Relaxed point defects in GaAsTe (Pnma)

Each is one defect in a periodic cell, named by the atoms that it adds and removes. Nearby atoms may have rearranged, and its site needn't be the most stable one. Unless it was free, the lattice is the bulk crystal's, which may come from another functional.

As in place of one Ga atom (As17Ga15Te16, charge -1, atomic moments summing to 0.5 μB), loosely relaxed in r2SCAN+rVV10:
48
Lattice="7.2611 -7.8855 0 7.2611 7.8855 0 0 0 11.5467" pbc="T T T"
Ga 8.495 1.015 0.709
Ga 8.516 4.981 0.723
Ga 8.503 -2.954 0.768
As 3.705 -2.938 0.789
As 10.948 -2.941 0.822
As 3.841 0.995 0.808
As 10.931 1.005 0.809
Te 6.979 -4.922 1.729
Te 7.054 -0.965 1.747
Te 7.067 2.997 1.744
Te 6.962 6.918 1.725
As 1.573 0.994 2.032
Te 3.342 -1.03 3.974
Te 10.594 -1.007 3.977
Te 10.6 2.946 3.976
Te 3.369 2.98 3.967
As 7.211 -2.967 4.912
As 7.193 0.974 4.908
As 7.228 4.937 4.902
As 7.166 -6.912 4.989
Ga 4.796 -2.986 5.015
Ga 4.766 0.971 4.968
Ga 12.003 0.97 5.031
Ga 4.816 4.938 5.003
Ga 9.641 -4.93 6.526
Ga 2.373 -0.986 6.54
Ga 9.619 -0.992 6.511
As 7.186 2.952 6.549
Ga 9.608 2.952 6.51
As 7.212 -4.925 6.625
As 7.196 -1.004 6.562
As 7.208 6.863 6.618
Te 11.075 -2.946 7.538
Te 3.837 0.987 7.524
Te 3.795 -2.971 7.552
Te 11.011 0.983 7.565
Te 7.524 -6.922 9.511
Te 7.572 -2.972 9.748
Te 7.491 0.995 9.733
Te 7.517 4.933 9.725
Ga 6.205 -5.047 10.683
As 3.654 -0.951 10.708
As 10.963 -0.961 10.715
Ga 13.416 -0.877 10.675
As 3.641 2.965 10.736
As 11.014 2.965 10.694
Ga 6.093 -1.013 10.755
Ga 6.074 2.978 10.774

Te in place of one Ga atom (As16Ga15Te17, charge +1), loosely relaxed in r2SCAN+rVV10:
48
Lattice="7.2611 -7.8855 0 7.2611 7.8855 0 0 0 11.5467" pbc="T T T"
Ga 8.493 -2.892 0.73
As 3.805 1 0.732
Ga 8.477 1.003 0.702
Ga 8.489 4.915 0.672
As 3.654 -2.926 0.784
As 10.922 -2.932 0.822
As 10.906 1.012 0.822
Te 6.932 -4.824 1.743
Te 6.916 6.818 1.735
Te 7.011 -0.956 1.751
Te 7.057 2.978 1.77
Te 1.51 0.982 2.233
Te 10.623 -1.007 4.022
Te 10.635 2.941 4.029
Te 3.467 2.984 4.042
Te 3.437 -1.052 4.065
As 7.262 -2.957 4.964
As 7.256 0.97 4.968
As 7.289 4.918 4.969
As 7.154 -6.931 5.092
Ga 4.859 -3.054 5.107
Ga 4.841 0.963 5.061
Ga 11.995 0.962 5.105
Ga 4.876 4.999 5.078
Ga 9.687 -4.936 6.566
Ga 2.434 -0.993 6.601
As 7.239 -1.005 6.619
Ga 9.658 -0.993 6.574
As 7.235 2.945 6.61
Ga 9.656 2.952 6.578
As 7.258 -4.923 6.671
As 7.269 6.845 6.683
Te 3.849 -2.976 7.621
Te 11.115 -2.957 7.585
Te 3.865 0.989 7.591
Te 11.05 0.978 7.634
Te 7.547 -6.907 9.593
Te 7.534 -2.942 9.744
Te 7.48 1.001 9.731
Te 7.445 4.919 9.722
Ga 13.373 -0.864 10.637
Ga 6.169 -5.028 10.654
As 3.603 -0.959 10.668
Ga 6.057 -0.984 10.74
As 10.928 -0.946 10.714
As 3.6 2.988 10.709
As 10.984 2.963 10.696
Ga 6.042 2.946 10.79

Te in place of one Ga atom (As16Ga15Te17, charge -1), loosely relaxed in r2SCAN+rVV10:
48
Lattice="7.2611 -7.8855 0 7.2611 7.8855 0 0 0 11.5467" pbc="T T T"
Ga 8.509 1.043 0.698
Ga 8.504 4.997 0.667
Ga 8.456 -3.001 0.819
As 3.683 -2.939 0.757
As 4.132 0.91 0.786
As 10.925 1.008 0.787
As 10.915 -3.023 0.856
Te 1.506 1.147 1.537
Te 7.115 -0.923 1.735
Te 7.085 3.027 1.717
Te 6.938 6.906 1.721
Te 6.605 -4.647 1.806
Te 3.354 -1.042 4.001
Te 10.644 -1.004 3.992
Te 10.603 2.931 4.018
Te 3.39 2.978 4.007
As 7.197 -2.96 4.929
As 7.19 0.971 4.937
As 7.239 4.922 4.944
As 7.189 -6.906 5.004
Ga 4.785 -2.98 5.047
Ga 4.763 0.959 5.009
Ga 12.034 0.972 5.068
Ga 4.825 4.92 5.05
Ga 9.638 -4.926 6.548
Ga 2.373 -1.002 6.55
Ga 9.637 -0.999 6.516
Ga 9.618 2.935 6.541
As 7.21 -4.92 6.64
As 7.215 -1.003 6.589
As 7.196 2.943 6.59
As 7.209 6.868 6.637
Te 3.788 -2.981 7.584
Te 11.075 -2.955 7.573
Te 3.81 0.981 7.556
Te 11.025 0.968 7.588
Te 7.394 -6.906 9.524
Te 7.551 0.986 9.705
Te 7.513 4.971 9.671
Te 7.635 -3.04 9.752
Ga 6.117 -5 10.723
Ga 6.201 -1.053 10.715
As 3.777 -0.971 10.664
As 10.898 -1.026 10.748
Ga 13.344 -0.912 10.666
Ga 6.134 2.974 10.725
As 10.93 2.974 10.657
As 3.713 2.901 10.753

Te in place of one Ga atom (As16Ga15Te17, charge -3), loosely relaxed in r2SCAN+rVV10:
48
Lattice="7.2611 -7.8855 0 7.2611 7.8855 0 0 0 11.5467" pbc="T T T"
As 4.183 0.992 0.631
As 10.794 -3.082 0.796
As 3.552 -2.841 0.784
Ga 8.414 1.015 0.767
As 10.82 0.979 0.845
Ga 8.355 5.193 0.816
Ga 8.342 -3.179 0.861
Te 7.047 -0.99 1.744
Te 1.882 1.056 1.663
Te 7.033 3.029 1.709
Te 6.507 -4.723 1.923
Te 6.536 6.749 1.892
Te 3.429 -1.053 4.001
Te 10.682 2.949 4.036
Te 3.466 3.009 4.004
Te 10.685 -1.025 4.058
As 7.28 0.976 4.949
As 7.274 -6.903 4.959
As 7.286 -2.981 4.983
Ga 4.84 0.964 4.974
As 7.335 4.957 4.969
Ga 4.867 -2.958 5.101
Ga 12.109 0.967 5.07
Ga 4.915 4.894 5.126
Ga 9.683 2.952 6.541
Ga 9.77 -4.917 6.569
Ga 2.492 -0.989 6.576
As 7.281 -0.991 6.619
Ga 9.703 -0.968 6.559
As 7.261 2.942 6.604
As 7.324 6.895 6.647
As 7.34 -4.962 6.66
Te 3.957 0.99 7.554
Te 11.114 0.995 7.611
Te 3.841 -2.996 7.652
Te 11.122 -2.908 7.66
Te 7.337 -6.911 9.731
Te 7.517 0.977 9.736
Te 7.503 5.069 9.727
Te 7.498 -3.107 9.775
As 3.741 -0.97 10.6
As 3.718 2.944 10.603
Ga 6.158 -1.082 10.717
Ga 6.141 3.05 10.681
As 10.783 -1.041 10.756
As 10.802 3.001 10.75
Ga 5.989 -5.024 10.887
Ga 13.237 -0.921 10.857

Te in place of one Ga atom (As16Ga15Te17, charge -2, atomic moments summing to 0.6 μB), loosely relaxed in r2SCAN+rVV10:
48
Lattice="7.2611 -7.8855 0 7.2611 7.8855 0 0 0 11.5467" pbc="T T T"
As 4.155 0.984 0.719
Ga 8.376 -3.077 0.845
As 10.833 -3.027 0.836
As 3.593 -2.884 0.804
Ga 8.432 1.022 0.758
As 10.846 0.992 0.832
Ga 8.397 5.106 0.793
Te 1.685 1.064 1.585
Te 7.041 3.022 1.737
Te 7.046 -0.967 1.76
Te 6.663 6.808 1.842
Te 6.594 -4.736 1.867
Te 3.423 -1.053 4.029
Te 10.691 -1.012 4.042
Te 10.676 2.939 4.036
Te 3.454 2.986 4.023
As 7.259 -6.909 5.009
As 7.277 -2.974 4.969
Ga 4.828 0.96 5.014
As 7.261 0.971 4.956
As 7.311 4.935 4.964
Ga 4.864 -2.978 5.077
Ga 12.099 0.969 5.093
Ga 4.895 4.907 5.087
Ga 9.68 2.942 6.548
Ga 9.732 -4.923 6.574
Ga 2.453 -1.001 6.583
As 7.275 -1 6.616
Ga 9.696 -0.984 6.553
As 7.26 2.943 6.608
As 7.303 -4.941 6.674
As 7.288 6.871 6.66
Te 3.85 -2.991 7.617
Te 11.134 -2.933 7.62
Te 3.905 0.98 7.577
Te 11.084 0.982 7.622
Te 7.351 -6.913 9.63
Te 7.508 0.987 9.748
Te 7.51 5.03 9.737
Te 7.535 -3.067 9.774
Ga 6.145 -1.064 10.734
As 3.725 -0.961 10.668
As 3.7 2.946 10.692
Ga 6.122 3.031 10.722
As 10.851 2.993 10.735
Ga 6.041 -5.019 10.815
As 10.822 -1.02 10.756
Ga 13.276 -0.91 10.793

Te in place of one As atom (As15Ga16Te17, charge -1), relaxed in r2SCAN+rVV10:
48
Lattice="7.2611 -7.8855 0 7.2611 7.8855 0 0 0 11.5467" pbc="T T T"
Ga 8.452 4.922 0.574
Ga 1.166 0.974 0.65
As 3.602 -2.974 0.778
Ga 8.467 -2.912 0.805
As 10.914 -2.947 0.828
As 3.592 0.98 0.812
Ga 8.473 0.99 0.757
As 10.911 0.974 0.787
Te 6.989 6.847 1.591
Te 7.04 2.995 1.71
Te 7.044 -4.94 1.776
Te 7.062 -0.935 1.91
Te 3.379 -1.017 3.986
Te 10.697 -1.02 3.993
Te 10.718 2.933 3.991
Te 3.297 2.963 4.004
Te 7.369 -7.291 4.694
As 7.201 1.053 4.892
Ga 4.861 -2.957 5.006
As 7.263 -2.843 4.986
Ga 4.764 1.014 5.012
Ga 12.113 0.958 5.032
As 7.25 4.779 4.999
Ga 4.809 4.86 5.052
Ga 2.464 -1.03 6.546
Ga 9.694 -0.956 6.54
As 7.251 -0.885 6.516
Ga 9.744 2.952 6.547
Ga 9.475 -4.857 6.558
As 7.309 2.88 6.641
As 7.299 6.684 6.616
As 7.144 -4.371 6.902
Te 3.747 1.041 7.539
Te 3.928 -2.957 7.569
Te 11.105 -2.948 7.571
Te 11.214 0.988 7.554
Te 7.48 -6.899 9.648
Te 7.466 4.871 9.588
Te 7.576 -2.931 9.808
Te 7.496 0.943 9.769
Ga 13.315 -1.023 10.631
As 3.695 -0.983 10.699
As 10.877 -1.001 10.68
Ga 6.053 2.931 10.732
As 10.939 2.942 10.675
As 3.621 2.964 10.713
Ga 6.112 -4.918 10.764
Ga 6.116 -1.015 10.903

Te in place of one As atom (As31Ga32Te33, charge +1), relaxed in r2SCAN+rVV10:
96
Lattice="14.5222 0 0 7.2611 -7.8855 11.5467 7.2611 -7.8855 -11.5467" pbc="T T T"
Te 14.31 -8.882 -9.775
Te 21.57 -8.88 -9.776
Te 17.909 -8.92 -7.563
Te 10.672 -8.881 -7.54
As 21.786 -10.9 -6.562
As 14.521 -10.849 -6.59
Te 7.249 -6.903 -6.588
As 14.514 -6.903 -6.581
Ga 12.098 -10.867 -6.507
Ga 19.354 -10.872 -6.484
Ga 12.089 -6.902 -6.498
Ga 19.142 -6.9 -6.485
Ga 9.739 -8.925 -4.996
Ga 16.924 -8.912 -4.999
Ga 9.74 -4.892 -4.994
Ga 16.926 -4.905 -4.998
As 14.502 -8.883 -4.941
As 14.504 -4.927 -4.94
As 21.819 -9.027 -4.845
As 7.297 -4.782 -4.844
Te 11.145 -10.882 -3.953
Te 18.364 -10.862 -3.957
Te 11.088 -6.909 -3.958
Te 18.335 -6.91 -3.952
Te 3.843 -2.954 -3.957
Te 11.146 -2.932 -3.955
Te 14.737 -10.832 -1.798
Te 21.991 -10.827 -1.812
Te 7.475 -6.891 -1.799
Te 14.738 -6.889 -1.801
Te 7.471 -2.952 -1.815
Te 14.737 -2.95 -1.801
Ga 13.313 -12.811 -0.768
As 18.149 -12.813 -0.828
Ga 20.576 -12.815 -0.763
As 25.409 -12.817 -0.827
As 10.895 -8.87 -0.831
As 18.154 -8.867 -0.822
As 10.894 -4.926 -0.832
As 18.155 -4.929 -0.822
As 3.627 -0.983 -0.829
Ga 6.053 -0.975 -0.763
As 10.886 -0.981 -0.828
Ga 13.312 -0.98 -0.769
Ga 13.321 -8.864 -0.747
Ga 20.579 -8.862 -0.742
Ga 6.058 -4.924 -0.743
Ga 13.32 -4.923 -0.749
Ga 15.727 -14.789 0.716
Ga 22.99 -14.789 0.732
Ga 15.731 -10.835 0.734
Ga 22.995 -10.839 0.737
Ga 8.472 -6.903 0.739
Ga 15.727 -6.903 0.738
Ga 8.474 -2.966 0.736
Ga 15.731 -2.969 0.732
As 18.153 -14.787 0.819
As 25.416 -14.787 0.821
As 10.896 -10.843 0.813
As 18.156 -10.843 0.819
As 10.896 -6.9 0.813
As 18.153 -6.9 0.827
As 3.634 -2.958 0.818
As 10.897 -2.959 0.813
Te 14.311 -12.82 1.771
Te 21.571 -12.819 1.772
Te 14.312 -8.878 1.791
Te 21.576 -8.879 1.787
Te 7.055 -4.935 1.785
Te 14.311 -4.935 1.787
Te 17.933 -12.806 4.006
Te 25.167 -12.767 3.983
Te 10.68 -8.868 3.991
Te 17.931 -8.87 3.996
Te 10.677 -4.931 3.989
Te 17.929 -4.933 3.994
As 14.525 -10.79 4.986
Ga 19.361 -10.824 5.039
As 21.784 -10.844 4.957
As 7.262 -6.903 4.955
As 14.525 -6.902 4.97
Ga 19.357 -6.902 5.041
Ga 12.093 -10.817 5.062
Ga 12.097 -6.9 5.051
Ga 9.692 -8.865 6.527
Ga 16.965 -8.863 6.538
Ga 9.691 -4.948 6.526
Ga 16.965 -4.949 6.537
As 21.788 -8.874 6.599
As 14.533 -8.841 6.633
As 14.533 -4.965 6.632
As 7.265 -4.935 6.6
Te 11.116 -6.906 7.587
Te 18.393 -6.906 7.587
Te 7.472 -6.893 9.735
Te 14.742 -6.891 9.741

As in place of one Te atom (As33Ga32Te31, charge -1), relaxed in r2SCAN+rVV10:
96
Lattice="14.5222 0 0 7.2611 -7.8855 11.5467 7.2611 -7.8855 -11.5467" pbc="T T T"
Te 14.313 -8.888 -9.766
Te 21.566 -8.876 -9.758
Te 10.661 -8.866 -7.552
Te 17.945 -8.869 -7.57
As 14.517 -10.845 -6.624
As 21.782 -10.836 -6.576
As 7.26 -6.898 -6.568
As 14.509 -6.9 -6.608
Ga 12.092 -10.842 -6.529
Ga 19.358 -10.846 -6.517
Ga 12.084 -6.898 -6.497
Ga 19.358 -6.898 -6.507
Ga 9.681 -8.874 -5.008
As 14.525 -8.875 -4.968
Ga 16.951 -8.876 -5.039
Ga 9.68 -4.933 -5.007
As 14.525 -4.93 -4.967
Ga 16.95 -4.937 -5.038
As 21.778 -8.863 -4.915
As 7.256 -4.939 -4.914
Te 11.113 -10.852 -3.988
Te 18.359 -10.852 -3.987
Te 11.101 -6.902 -3.963
Te 18.362 -6.905 -3.977
Te 3.837 -2.958 -3.983
Te 11.117 -2.956 -3.984
Te 14.726 -10.833 -1.792
Te 21.97 -10.799 -1.808
As 7.416 -6.891 -1.772
Te 14.725 -6.893 -1.801
Te 7.446 -2.987 -1.81
Te 14.732 -2.95 -1.795
As 18.149 -12.806 -0.819
Ga 20.579 -12.776 -0.756
As 25.403 -12.811 -0.836
As 10.88 -8.873 -0.847
As 18.169 -8.872 -0.826
Ga 20.612 -8.692 -0.832
Ga 6.087 -5.098 -0.832
As 10.883 -4.924 -0.848
As 18.165 -4.924 -0.825
As 3.627 -0.987 -0.821
Ga 6.057 -1.012 -0.754
As 10.882 -0.986 -0.837
Ga 13.306 -12.801 -0.741
Ga 13.301 -8.86 -0.743
Ga 13.304 -4.926 -0.747
Ga 13.308 -0.986 -0.745
Ga 8.393 -6.902 0.509
Ga 15.721 -14.788 0.733
Ga 22.971 -14.791 0.73
Ga 15.729 -10.836 0.738
Ga 22.951 -10.8 0.72
Ga 15.722 -6.907 0.729
Ga 8.431 -3.008 0.717
Ga 15.729 -2.966 0.737
As 18.147 -14.786 0.823
As 25.398 -14.788 0.808
As 10.861 -10.842 0.805
As 18.154 -10.83 0.822
As 10.823 -6.902 0.791
As 18.144 -6.902 0.817
As 3.632 -2.969 0.822
As 10.862 -2.963 0.805
Te 14.307 -12.817 1.79
Te 21.569 -12.812 1.779
Te 14.296 -8.879 1.79
Te 21.565 -8.852 1.78
Te 7.042 -4.958 1.776
Te 14.303 -4.934 1.785
Te 17.921 -12.819 3.994
Te 25.206 -12.815 3.977
Te 10.681 -8.875 3.964
Te 17.933 -8.875 3.968
Te 10.683 -4.924 3.96
Te 17.93 -4.927 3.968
As 21.778 -10.842 4.924
As 7.262 -6.902 4.915
Ga 12.096 -10.835 5.033
As 14.519 -10.849 4.971
Ga 19.353 -10.843 5.02
Ga 12.094 -6.898 5.015
As 14.519 -6.9 4.951
Ga 19.358 -6.9 5.005
Ga 9.689 -8.879 6.492
Ga 16.955 -8.878 6.505
Ga 9.689 -4.934 6.489
Ga 16.954 -4.937 6.505
As 14.53 -8.872 6.601
As 21.787 -8.874 6.567
As 7.265 -4.932 6.565
As 14.529 -4.932 6.601
Te 11.102 -6.903 7.549
Te 18.381 -6.905 7.547
Te 7.458 -6.891 9.749
Te 14.71 -6.893 9.745
